Relaxed structures from a DFT study of these cases:
- tetrakis(dimethylamido)molybdenum adsorbed on a full inhibitor layer of bis(dimethylamino)dimethylsilane (bound by SiMe2(NMe2)2 → SiC6H17N2* + ½ H2; 2.0 per nm²) on bare Mo(110)
- the reaction Mo(NMe2)4 → C8H23MoN4* + H* (by C-H scission; Mo(NMe2)4 = tetrakis(dimethylamido)molybdenum) at a full inhibitor layer of bis(dimethylamino)dimethylsilane (bound by SiMe2(NMe2)2 → SiC6H17N2* + ½ H2; 2.0 per nm²) on bare Mo(110)
- the reaction Mo(NMe2)4 → Mo(NMe2)3* + NMe2* (Mo(NMe2)4 = tetrakis(dimethylamido)molybdenum) at a full inhibitor layer of bis(dimethylamino)dimethylsilane (bound by SiMe2(NMe2)2 → SiC6H17N2* + ½ H2; 2.0 per nm²) on bare Mo(110)
- the reaction [C6H17N2Si]* + Mo(NMe2)4 → NMe2* + [C6H17N2Si]Mo(NMe2)3* (Mo(NMe2)4 = tetrakis(dimethylamido)molybdenum) at a full inhibitor layer of bis(dimethylamino)dimethylsilane (bound by SiMe2(NMe2)2 → SiC6H17N2* + ½ H2; 2.0 per nm²) on bare Mo(110)
- tetrakis(dimethylamido)molybdenum adsorbed on a full inhibitor layer of bis(dimethylamino)dimethylsilane (bound by SiMe2(NMe2)2 → SiC6H17N2* + ½ H2; 2.0 per nm²), less one molecule per cell, on bare Mo(110)
- the reaction Mo(NMe2)4 → Mo(NMe2)3* + NMe2* (Mo(NMe2)4 = tetrakis(dimethylamido)molybdenum) at a full inhibitor layer of bis(dimethylamino)dimethylsilane (bound by SiMe2(NMe2)2 → SiC6H17N2* + ½ H2; 2.0 per nm²), less one molecule per cell, on bare Mo(110)

They can include metastable forms and reference structures, such as a clean host or a free molecule. Learned potentials proposed many of the starting structures, and made any amorphous part.

A slab (C26H75Mo89N10Si3), relaxed in r2SCAN+rVV10 with the first 44 atoms held:
203
Lattice="12.9631 0 0 -6.1003 11.8623 0 0 0 30" pbc="T T F"
Mo 6.482 0 6
Mo 9.15 0.539 6
Mo 11.819 1.078 6
Mo 1.525 1.618 6
Mo 4.194 2.157 6
Mo 6.863 2.696 6
Mo 9.532 3.235 6
Mo -0.762 3.774 6
Mo 1.906 4.314 6
Mo 4.575 4.853 6
Mo 7.244 5.392 6
Mo -3.05 5.931 6
Mo -0.381 6.47 6
Mo 2.288 7.01 6
Mo 4.957 7.549 6
Mo 7.625 8.088 6
Mo -2.669 8.627 6
Mo 0 9.166 6
Mo 2.669 9.706 6
Mo 5.338 10.245 6
Mo -4.957 10.784 6
Mo -2.288 11.323 6
Mo 0 0 8.223
Mo 2.669 0.539 8.223
Mo 5.338 1.078 8.223
Mo 8.007 1.618 8.223
Mo 10.676 2.157 8.223
Mo 0.381 2.696 8.223
Mo 3.05 3.235 8.223
Mo 5.719 3.774 8.223
Mo 8.388 4.314 8.223
Mo -1.906 4.853 8.223
Mo 0.763 5.392 8.223
Mo 3.431 5.931 8.223
Mo 6.1 6.47 8.223
Mo 8.769 7.01 8.223
Mo -1.525 7.549 8.223
Mo 1.144 8.088 8.223
Mo 3.813 8.627 8.223
Mo 6.482 9.166 8.223
Mo -3.813 9.706 8.223
Mo -1.144 10.245 8.223
Mo 1.525 10.784 8.223
Mo 4.194 11.323 8.223
Mo 6.87 2.685 10.432
Mo -0.379 6.455 10.445
Mo 2.262 7.022 10.421
Mo 5.36 10.238 10.439
Mo -4.971 10.798 10.437
Mo 6.478 0.004 10.46
Mo 9.162 0.545 10.477
Mo 11.812 1.075 10.466
Mo 1.546 1.628 10.465
Mo 4.2 2.159 10.462
Mo 9.517 3.23 10.478
Mo -0.79 3.76 10.461
Mo 1.912 4.319 10.473
Mo 4.561 4.85 10.455
Mo 7.256 5.403 10.473
Mo -3.046 5.943 10.475
Mo 4.943 7.543 10.465
Mo 7.635 8.099 10.473
Mo -2.676 8.62 10.482
Mo -0.008 9.164 10.459
Mo 2.67 9.715 10.457
Mo -2.287 11.312 10.462
Mo 5.651 3.801 12.545
Mo 0.812 5.366 12.549
Mo 2.681 0.574 12.569
Mo 5.322 1.096 12.593
Mo 7.97 1.648 12.637
Mo 0.369 2.688 12.556
Mo 8.406 4.343 12.585
Mo -1.933 4.824 12.587
Mo 3.471 5.912 12.621
Mo 6.125 6.524 12.616
Mo -1.491 7.506 12.639
Mo 1.168 8.053 12.557
Mo 3.816 8.606 12.562
Mo 6.488 9.185 12.57
Mo -3.749 9.711 12.639
Mo -1.15 10.296 12.641
Mo 1.537 10.715 12.624
Mo 4.149 11.326 12.609
Mo 6.863 11.855 12.581
Mo 10.718 2.111 12.753
Mo 2.982 3.193 12.763
Mo 8.709 7.044 12.754
C 4.975 5.356 14.314
H 5.584 4.37 14.424
C -2.643 10.017 14.644
C 3.08 10.915 14.581
H 5.724 6.118 14.682
H -1.543 10.271 14.732
H 1.988 10.63 14.688
H -2.383 5.516 14.9
H 0.736 3.37 15.005
H 8.767 3.575 14.986
N -1.413 7.382 15.019
H 7.739 9.537 14.986
H 5.671 11.472 14.961
H 5.811 1.62 15.124
N 7.904 1.654 15.054
H 1.285 5.062 15.108
H -0.632 5.441 15.127
H 0.69 7.327 15.115
H 3.857 7.703 15.121
H 3.578 10.089 15.104
H -0.094 0.991 15.167
N 10.818 1.508 15.212
N 8.625 7.606 15.228
H -3.113 10.855 15.177
H 6.552 0.031 15.342
H 7.038 3.539 15.327
N 2.801 3.624 15.295
H 6.595 8.212 15.251
C -1.533 5.976 15.424
H 0.001 8.939 15.361
Si 9.289 0.627 15.516
C 11.918 0.555 15.503
C 7.983 3.042 15.536
C 1.421 4.058 15.519
Si -2.773 8.42 15.542
C 7.575 8.609 15.547
C 6.652 1.087 15.594
H 2.234 1.623 15.571
C -0.14 7.88 15.583
H 3.949 1.919 15.824
H 10.449 3.52 15.783
Si 3.956 4.928 15.793
H 8.973 5.601 15.849
H 7.296 6.112 15.865
C 2.958 2.332 15.987
H -0.862 2.973 15.987
C 11.06 2.678 16.083
C 8.318 6.434 16.072
C 3.422 7.659 16.126
H 2.497 8.25 16.108
H -1.666 5.858 16.512
N 3.161 6.286 16.499
H 11.989 0.337 16.579
H 8.178 3.1 16.619
H 1.158 4.079 16.591
H 7.553 8.838 16.623
H 6.589 1.219 16.684
H -0.097 7.717 16.669
H 4.112 8.152 16.83
H 5.501 3.253 16.911
H 2.774 2.432 17.067
H 10.868 2.445 17.14
H 8.391 6.677 17.142
C 5.013 4.192 17.168
C 9.177 0.353 17.381
H 5.793 4.915 17.426
C -2.604 8.528 17.422
H -4.806 11.826 17.373
H 2.279 11.499 17.596
H -1.871 9.291 17.693
C 2.58 6.188 17.823
H 4.003 11.781 17.767
H 1.613 6.707 17.863
H -2.272 7.583 17.863
H -3.543 8.792 17.914
H 8.974 1.258 17.96
H 5.867 8.092 18.044
H 4.427 4.013 18.074
H 2.406 5.148 18.105
H 2.5 0.699 18.438
H -3.773 10.802 18.393
C -4.327 11.739 18.36
H -0.448 1.335 18.472
H 3.229 6.639 18.59
H 4.106 9.547 18.944
H 7.311 7.783 19.031
C 6.234 7.956 19.072
C 0.068 1.179 19.43
H 5.756 7.044 19.464
N -5.284 11.796 19.451
H 0.739 2.04 19.576
N 5.942 9.098 19.92
C 4.515 9.377 19.951
H 12.287 1.188 20.229
H 3.959 8.533 20.387
H -1.999 9.473 20.416
H 4.316 10.263 20.558
Mo 7.275 10.315 20.641
H -3.32 7.36 20.731
H -2.807 11.02 20.732
N -4.041 9.335 20.925
C -2.742 9.978 21.049
H 7.983 7.506 21.342
C -3.986 7.954 21.375
H -2.366 9.95 22.082
H 0.927 0.893 22.252
N 6.635 11.008 22.336
H -3.603 7.873 22.403
H 5.493 9.31 22.795
C 0.32 0.334 22.966
H -0.484 0.996 23.321
C 5.867 10.213 23.28
H 5.003 10.78 23.657
H 0.947 0.088 23.836
H 6.467 9.917 24.153

A slab (C26H75Mo89N10Si3), relaxed in r2SCAN+rVV10 with the first 44 atoms held:
203
Lattice="12.9631 0 0 -6.1003 11.8623 0 0 0 30" pbc="T T F"
Mo 6.482 0 6
Mo 9.15 0.539 6
Mo 11.819 1.078 6
Mo 1.525 1.618 6
Mo 4.194 2.157 6
Mo 6.863 2.696 6
Mo 9.532 3.235 6
Mo -0.762 3.774 6
Mo 1.906 4.314 6
Mo 4.575 4.853 6
Mo 7.244 5.392 6
Mo -3.05 5.931 6
Mo -0.381 6.47 6
Mo 2.288 7.01 6
Mo 4.957 7.549 6
Mo 7.625 8.088 6
Mo -2.669 8.627 6
Mo 0 9.166 6
Mo 2.669 9.706 6
Mo 5.338 10.245 6
Mo -4.957 10.784 6
Mo -2.288 11.323 6
Mo 0 0 8.223
Mo 2.669 0.539 8.223
Mo 5.338 1.078 8.223
Mo 8.007 1.618 8.223
Mo 10.676 2.157 8.223
Mo 0.381 2.696 8.223
Mo 3.05 3.235 8.223
Mo 5.719 3.774 8.223
Mo 8.388 4.314 8.223
Mo -1.906 4.853 8.223
Mo 0.763 5.392 8.223
Mo 3.431 5.931 8.223
Mo 6.1 6.47 8.223
Mo 8.769 7.01 8.223
Mo -1.525 7.549 8.223
Mo 1.144 8.088 8.223
Mo 3.813 8.627 8.223
Mo 6.482 9.166 8.223
Mo -3.813 9.706 8.223
Mo -1.144 10.245 8.223
Mo 1.525 10.784 8.223
Mo 4.194 11.323 8.223
Mo 6.872 2.687 10.43
Mo -0.379 6.457 10.447
Mo 2.261 7.022 10.423
Mo 5.359 10.236 10.439
Mo -4.972 10.795 10.436
Mo 6.481 0.005 10.46
Mo 9.164 0.545 10.476
Mo 11.812 1.075 10.467
Mo 1.545 1.628 10.465
Mo 4.2 2.158 10.46
Mo 9.519 3.231 10.477
Mo -0.788 3.761 10.461
Mo 1.911 4.32 10.471
Mo 4.56 4.85 10.453
Mo 7.255 5.404 10.475
Mo -3.045 5.944 10.477
Mo 4.941 7.541 10.467
Mo 7.633 8.096 10.473
Mo -2.675 8.618 10.481
Mo -0.007 9.163 10.46
Mo 2.671 9.716 10.458
Mo -2.288 11.313 10.459
Mo 5.653 3.797 12.539
Mo 2.683 0.567 12.565
Mo 5.329 1.095 12.587
Mo 7.975 1.65 12.632
Mo 0.371 2.694 12.556
Mo 8.41 4.347 12.585
Mo -1.926 4.831 12.585
Mo 0.805 5.372 12.555
Mo 3.461 5.903 12.624
Mo 6.118 6.519 12.621
Mo 1.168 8.054 12.559
Mo 3.814 8.604 12.563
Mo 6.483 9.183 12.573
Mo -3.761 9.709 12.628
Mo -1.149 10.299 12.631
Mo 1.542 10.717 12.628
Mo 4.151 11.328 12.615
Mo 6.86 11.852 12.579
Mo 10.717 2.117 12.748
Mo -1.495 7.509 12.656
Mo 2.99 3.186 12.754
Mo 8.711 7.05 12.757
C 4.952 5.33 14.316
H 5.572 4.352 14.423
C -2.668 10.071 14.607
C 3.093 10.943 14.596
H 5.687 6.095 14.702
H -1.565 10.315 14.699
H 1.999 10.666 14.7
N 7.917 1.682 15.037
H 0.8 3.088 14.991
H 8.747 3.618 14.951
H -2.306 5.549 14.979
H 5.683 11.512 15.029
H -0.077 1.034 15.119
H 5.83 1.617 15.068
N -1.417 7.461 15.062
H 7.711 9.563 15.064
H 3.585 10.116 15.125
H -3.128 10.916 15.138
N 10.833 1.558 15.202
H 1.197 4.814 15.181
H 0.683 7.434 15.18
N 8.617 7.631 15.234
H 3.803 7.655 15.168
H 6.578 8.206 15.177
H 6.586 0.043 15.348
N 2.829 3.497 15.295
H 7.017 3.552 15.289
H -0.566 5.564 15.276
H -0.021 9.049 15.354
C 11.945 0.623 15.509
Si 9.311 0.669 15.511
H 2.415 1.454 15.514
C 7.971 3.074 15.504
C 1.421 3.809 15.539
C -1.502 6.066 15.518
Si -2.801 8.492 15.536
C 6.667 1.107 15.57
C -0.154 7.999 15.617
C 7.534 8.597 15.553
H 4.103 1.869 15.779
H -0.926 3.166 15.792
Si 3.913 4.862 15.773
H 9.01 5.631 15.842
H 10.328 3.511 15.88
H 7.322 6.102 15.851
C 3.085 2.201 15.952
C 11.071 2.745 16.05
C 8.335 6.446 16.068
C 3.385 7.557 16.177
H 2.511 8.216 16.232
N 3.016 6.18 16.433
H 12.05 0.476 16.596
H 8.163 3.146 16.587
H 1.163 3.74 16.608
H -1.671 5.989 16.605
H 7.449 8.748 16.639
H 6.579 1.27 16.655
H -0.122 7.881 16.71
H 5.561 3.315 16.94
H 4.124 7.93 16.906
H 2.896 2.255 17.035
H 11.079 2.477 17.117
H 8.395 6.685 17.141
C 4.992 4.213 17.177
C 9.19 0.423 17.37
C -2.68 8.749 17.401
H 5.707 4.996 17.451
H -1.828 9.395 17.628
H 2.167 11.75 17.597
C 2.406 6.023 17.739
H 3.9 11.653 17.74
H 1.407 6.48 17.767
H -3.572 9.257 17.778
H 5.584 10.191 17.763
H 9.19 1.344 17.961
H 2.286 4.969 17.998
H -2.56 7.826 17.976
H 4.4 3.992 18.07
H 1.053 10.029 18.096
H 3.01 6.497 18.528
H 5.365 8.643 18.601
H 1.761 8.538 18.743
C 5.747 9.659 18.714
H 6.836 9.599 18.865
C 1.183 9.424 19.007
H 11.631 0.418 19.139
H 0.179 9.097 19.32
H 7.135 0.174 19.509
N 5.112 10.312 19.843
C 5.64 11.654 20.037
N 1.847 10.153 20.073
H 4.793 6.043 20.298
H 6.713 11.619 20.277
C 1.153 11.388 20.39
H 2.318 6.03 20.682
H 5.694 7.514 20.716
Mo 3.568 9.631 20.816
H 0.144 11.18 20.777
H 11.223 0.286 20.862
N 3.61 7.691 20.884
C 4.829 6.904 20.982
H 7.801 0.083 21.152
H 1.549 7.527 21.239
C 2.453 6.921 21.313
H 4.982 6.506 21.996
H 2.555 6.571 22.351
N 3.736 10.288 22.63
H 5.833 10.279 22.608
H 1.679 10.24 23.032
C 5.012 10.376 23.321
C 2.624 10.367 23.562
H 5.115 11.345 23.83
H 5.121 9.593 24.085
H 2.604 11.343 24.067
H 2.69 9.597 24.345

A slab (C26H75Mo89N10Si3), relaxed in r2SCAN+rVV10 with the first 44 atoms held:
203
Lattice="12.9631 0 0 -6.1003 11.8623 0 0 0 30" pbc="T T F"
Mo 6.482 0 6
Mo 9.15 0.539 6
Mo 11.819 1.078 6
Mo 1.525 1.618 6
Mo 4.194 2.157 6
Mo 6.863 2.696 6
Mo 9.532 3.235 6
Mo -0.762 3.774 6
Mo 1.906 4.314 6
Mo 4.575 4.853 6
Mo 7.244 5.392 6
Mo -3.05 5.931 6
Mo -0.381 6.47 6
Mo 2.288 7.01 6
Mo 4.957 7.549 6
Mo 7.625 8.088 6
Mo -2.669 8.627 6
Mo 0 9.166 6
Mo 2.669 9.706 6
Mo 5.338 10.245 6
Mo -4.957 10.784 6
Mo -2.288 11.323 6
Mo 0 0 8.223
Mo 2.669 0.539 8.223
Mo 5.338 1.078 8.223
Mo 8.007 1.618 8.223
Mo 10.676 2.157 8.223
Mo 0.381 2.696 8.223
Mo 3.05 3.235 8.223
Mo 5.719 3.774 8.223
Mo 8.388 4.314 8.223
Mo -1.906 4.853 8.223
Mo 0.763 5.392 8.223
Mo 3.431 5.931 8.223
Mo 6.1 6.47 8.223
Mo 8.769 7.01 8.223
Mo -1.525 7.549 8.223
Mo 1.144 8.088 8.223
Mo 3.813 8.627 8.223
Mo 6.482 9.166 8.223
Mo -3.813 9.706 8.223
Mo -1.144 10.245 8.223
Mo 1.525 10.784 8.223
Mo 4.194 11.323 8.223
Mo 6.856 2.707 10.44
Mo 7.261 5.394 10.432
Mo -0.381 6.469 10.446
Mo 2.272 7.001 10.447
Mo 5.359 10.238 10.426
Mo 6.486 0.009 10.453
Mo 9.161 0.55 10.47
Mo 11.828 1.083 10.477
Mo 1.543 1.62 10.476
Mo 4.191 2.157 10.459
Mo 9.527 3.228 10.466
Mo -0.786 3.772 10.46
Mo 1.905 4.317 10.481
Mo 4.572 4.856 10.48
Mo -3.037 5.945 10.473
Mo 4.938 7.532 10.458
Mo 7.632 8.09 10.462
Mo -2.671 8.641 10.496
Mo -0.003 9.152 10.454
Mo 2.671 9.715 10.454
Mo -4.948 10.787 10.466
Mo -2.3 11.303 10.471
Mo 5.697 3.782 12.537
Mo 3.785 8.632 12.522
Mo 6.458 9.185 12.515
Mo 2.633 0.57 12.606
Mo 5.358 1.12 12.562
Mo 7.997 1.658 12.617
Mo 0.421 2.688 12.622
Mo 8.407 4.319 12.572
Mo -1.902 4.833 12.57
Mo 0.801 5.385 12.582
Mo 8.736 7.005 12.561
Mo 1.126 8.072 12.567
Mo -1.152 10.305 12.6
Mo 1.533 10.738 12.624
Mo 4.135 11.33 12.613
Mo 6.82 11.81 12.57
Mo 10.76 2.124 12.737
Mo 3.061 3.236 12.735
Mo 3.433 5.902 12.698
Mo 6.043 6.499 12.665
Mo -1.505 7.528 12.693
Mo -3.765 9.671 12.789
N 4.736 6.311 14.459
H 2.056 1.183 14.643
C 2.03 2.317 14.577
H 0.903 2.518 14.616
C -2.401 10.452 14.617
C 3.047 11.026 14.614
H 4.458 8.411 14.697
H -1.291 10.653 14.659
H 1.943 10.793 14.705
H 8.85 3.737 14.828
H 8.578 6.445 14.8
H 5.108 4.264 14.853
H 5.876 1.776 15.024
N 7.972 1.812 14.97
H 5.53 11.464 15.027
H -0.101 0.878 15.09
N 10.86 1.584 15.126
H 6.992 7.189 15.055
N -1.549 7.681 15.122
N -4.391 8.568 15.087
H 6.657 9.442 15.101
H -2.816 11.368 15.053
H 7.109 3.712 15.217
H 0.55 7.466 15.16
H 3.492 10.196 15.176
H 1.03 4.87 15.291
H -1.023 5.664 15.315
C 4.436 7.478 15.289
H 0.001 9.134 15.301
H 6.627 0.206 15.355
C 8.062 3.217 15.4
C 4.96 5.211 15.396
H -2.749 5.948 15.383
C 8.041 7.231 15.36
C 11.887 0.567 15.474
Si 9.312 0.768 15.49
C 6.718 1.278 15.53
H 10.624 3.652 15.526
H -5 10.549 15.542
C -0.214 8.112 15.611
Si -2.734 8.947 15.593
C -1.788 6.343 15.697
C 7.605 9.526 15.653
H -0.732 3.019 15.822
H 3.463 7.388 15.789
C 11.167 2.798 15.917
H 4.092 5.049 16.046
H 5.838 5.409 16.036
H 1.946 6.144 16.099
H 5.198 7.617 16.081
C 1.37 5.224 16.271
Si 2.36 2.601 16.426
H 8.074 6.988 16.438
H 4.321 1.07 16.465
H 8.303 3.308 16.47
H 11.985 0.456 16.561
H 6.649 1.483 16.604
H 4.813 2.755 16.643
H -0.146 8.026 16.706
H 7.403 9.287 16.712
H -1.735 6.357 16.796
C 4.059 2.023 16.926
N 2.161 4.227 16.929
H 0.494 5.497 16.877
H 10.936 2.659 16.981
H -3.791 11.744 17.044
C 9.201 0.616 17.367
N 1.279 1.665 17.439
C -2.683 9.053 17.47
H 2.278 11.814 17.639
H 3.942 9.241 17.664
H 10.113 0.177 17.781
C 1.615 0.304 17.773
H -1.826 9.646 17.804
H -5.377 11.522 17.788
H 9.037 1.569 17.88
H -2.609 8.069 17.941
H -3.585 9.521 17.868
H 4.107 1.885 18.01
H 6.743 3.708 17.967
H 8.953 4.915 18.05
H 5.632 9.279 18.146
H 0.145 3.273 18.162
C 2.594 4.656 18.24
H 3.284 5.51 18.171
C 0.412 2.252 18.433
H -0.519 1.674 18.533
C 4.591 9.133 18.543
H 5.343 4.492 18.722
H 2.088 0.219 18.766
H 3.102 3.85 18.771
C 6.412 4.314 18.823
H 1.741 4.975 18.86
N 7.119 5.572 18.887
C 8.56 5.387 18.963
Mo 6.369 7.35 19.041
H 9.061 6.349 19.087
N 4.515 7.822 19.156
H 4.386 9.951 19.249
H 0.88 2.275 19.432
H 2.434 7.605 19.393
H 7.345 10.162 19.55
H 6.581 3.719 19.733
H 8.83 4.745 19.815
C 3.361 7.594 19.985
N 7.392 8.254 20.412
H 3.452 6.62 20.467
C 7.686 9.672 20.461
H -4.195 9.851 20.549
H 3.268 8.365 20.764
H 7.203 10.156 21.323
H 7.516 6.539 21.613
C 7.76 7.6 21.658
H 8.838 7.707 21.848
H 7.231 8.039 22.516

A slab (C26H75Mo89N10Si3), relaxed in r2SCAN+rVV10 with the first 44 atoms held:
203
Lattice="12.9631 0 0 -6.1003 11.8623 0 0 0 30" pbc="T T F"
Mo 6.482 0 6
Mo 9.15 0.539 6
Mo 11.819 1.078 6
Mo 1.525 1.618 6
Mo 4.194 2.157 6
Mo 6.863 2.696 6
Mo 9.532 3.235 6
Mo -0.762 3.774 6
Mo 1.906 4.314 6
Mo 4.575 4.853 6
Mo 7.244 5.392 6
Mo -3.05 5.931 6
Mo -0.381 6.47 6
Mo 2.288 7.01 6
Mo 4.957 7.549 6
Mo 7.625 8.088 6
Mo -2.669 8.627 6
Mo 0 9.166 6
Mo 2.669 9.706 6
Mo 5.338 10.245 6
Mo -4.957 10.784 6
Mo -2.288 11.323 6
Mo 0 0 8.223
Mo 2.669 0.539 8.223
Mo 5.338 1.078 8.223
Mo 8.007 1.618 8.223
Mo 10.676 2.157 8.223
Mo 0.381 2.696 8.223
Mo 3.05 3.235 8.223
Mo 5.719 3.774 8.223
Mo 8.388 4.314 8.223
Mo -1.906 4.853 8.223
Mo 0.763 5.392 8.223
Mo 3.431 5.931 8.223
Mo 6.1 6.47 8.223
Mo 8.769 7.01 8.223
Mo -1.525 7.549 8.223
Mo 1.144 8.088 8.223
Mo 3.813 8.627 8.223
Mo 6.482 9.166 8.223
Mo -3.813 9.706 8.223
Mo -1.144 10.245 8.223
Mo 1.525 10.784 8.223
Mo 4.194 11.323 8.223
Mo 6.86 2.706 10.444
Mo -0.382 6.463 10.446
Mo 2.271 7.004 10.435
Mo 5.358 10.235 10.425
Mo -4.968 10.799 10.437
Mo -2.285 11.303 10.448
Mo 6.484 0.005 10.46
Mo 9.16 0.549 10.473
Mo 11.817 1.085 10.477
Mo 1.54 1.622 10.464
Mo 4.192 2.153 10.456
Mo 9.527 3.232 10.472
Mo -0.791 3.767 10.458
Mo 1.905 4.318 10.477
Mo 4.576 4.857 10.477
Mo 7.274 5.41 10.463
Mo -3.043 5.94 10.475
Mo 4.943 7.535 10.466
Mo 7.628 8.082 10.482
Mo -2.682 8.622 10.483
Mo -0.005 9.157 10.457
Mo 2.669 9.712 10.457
Mo 5.69 3.765 12.528
Mo 3.795 8.622 12.529
Mo 2.637 0.598 12.588
Mo 5.348 1.081 12.574
Mo 7.994 1.655 12.619
Mo 0.417 2.695 12.617
Mo 8.411 4.352 12.586
Mo -1.926 4.831 12.593
Mo 0.821 5.375 12.558
Mo -1.491 7.515 12.628
Mo 1.147 8.066 12.572
Mo 6.48 9.172 12.555
Mo -3.746 9.73 12.624
Mo -1.15 10.305 12.632
Mo 1.531 10.717 12.634
Mo 4.123 11.314 12.616
Mo 6.818 11.809 12.554
Mo 10.752 2.112 12.73
Mo 3.06 3.211 12.73
Mo 3.436 5.892 12.675
Mo 6.057 6.486 12.691
Mo 8.687 7.043 12.731
C 2.062 2.184 14.536
N 4.735 6.159 14.453
H 2.083 1.038 14.564
H 0.935 2.391 14.589
C -2.594 10.015 14.603
C 3.022 10.989 14.621
H 5.089 4.065 14.711
H -1.476 10.183 14.691
H 1.924 10.742 14.724
H -2.535 5.556 14.841
H 4.318 8.208 14.841
H 8.91 3.678 14.885
H 6.589 8.37 14.921
H 7.806 9.67 14.945
H 5.514 11.372 14.867
H 5.886 1.807 15.041
N 7.978 1.788 14.97
H -0.778 5.399 15.032
N -1.487 7.372 15.014
H -0.101 0.767 15.06
N 10.869 1.5 15.111
H 7.155 3.708 15.143
H 0.617 7.303 15.129
H -2.985 10.891 15.126
N 8.571 7.679 15.153
H 3.487 10.157 15.162
H 6.587 0.206 15.303
C 4.856 4.973 15.299
C 11.872 0.44 15.387
C 8.076 3.188 15.408
H 1.042 4.66 15.441
C -1.655 5.959 15.367
C 4.353 7.241 15.363
C 7.528 8.707 15.387
Si 9.305 0.728 15.5
C 6.715 1.267 15.52
Si -2.818 8.444 15.522
H -0.066 8.897 15.467
H 7.196 6.178 15.618
C -0.216 7.828 15.62
H -0.719 2.985 15.681
H 10.563 3.483 15.796
H 3.916 4.746 15.814
H 3.369 7.047 15.804
H 8.866 5.703 15.892
C 11.242 2.655 15.957
C 8.165 6.524 15.98
H 5.637 5.094 16.067
H 5.069 7.354 16.194
H 4.336 0.828 16.347
Si 2.377 2.349 16.403
H 11.944 0.243 16.464
H 8.226 3.279 16.496
C 1.298 4.907 16.477
H -1.774 5.804 16.451
H 1.742 5.912 16.469
H 7.337 8.847 16.463
H -4.147 11.443 16.466
H 6.663 1.433 16.601
H -0.191 7.602 16.695
H 4.81 2.464 16.824
C 4.04 1.702 16.93
H 11.245 2.385 17.019
N 2.232 3.952 16.996
H 8.073 6.807 17.038
H 2.15 8.275 17.04
H 0.372 4.968 17.074
N 1.218 1.367 17.281
C 9.209 0.634 17.379
C -2.744 8.604 17.394
C -4.621 11.813 17.377
H -5.547 11.242 17.51
H 3.239 9.576 17.562
H 8.327 0.073 17.691
H -1.888 9.211 17.701
H 10.075 0.115 17.799
C 2.364 8.992 17.846
H -3.642 9.1 17.775
H 9.16 1.617 17.855
H -2.667 7.637 17.901
H 1.497 9.669 17.917
H 4.003 1.4 17.981
H 3.267 5.332 18.2
H -3.959 11.558 18.223
C 2.786 4.347 18.273
H 0.334 2.924 18.372
H 5.947 6.768 18.415
C 0.567 1.865 18.472
H -0.376 1.327 18.647
H 3.537 3.631 18.607
H 5.66 5.029 18.637
H 1.242 6.73 18.775
H 5.674 10.452 18.822
H 2.02 4.418 19.06
N 2.609 8.326 19.095
C 5.893 5.971 19.16
H 1.181 1.735 19.382
C 1.51 7.476 19.535
H 7.216 9.879 19.502
H 6.89 5.855 19.616
H 0.619 8.067 19.783
C 6.214 10.26 19.751
N 4.888 6.293 20.154
Mo 4.067 8.058 20.305
H 6.347 11.212 20.285
H 1.795 6.938 20.454
N 5.477 9.313 20.535
H 4.446 4.287 20.665
C 4.737 5.238 21.136
H 7.125 8.525 21.62
H 5.676 5.055 21.681
C 6.116 8.925 21.786
H 3.972 5.509 21.866
H 5.514 8.14 22.277
H 6.167 9.759 22.495
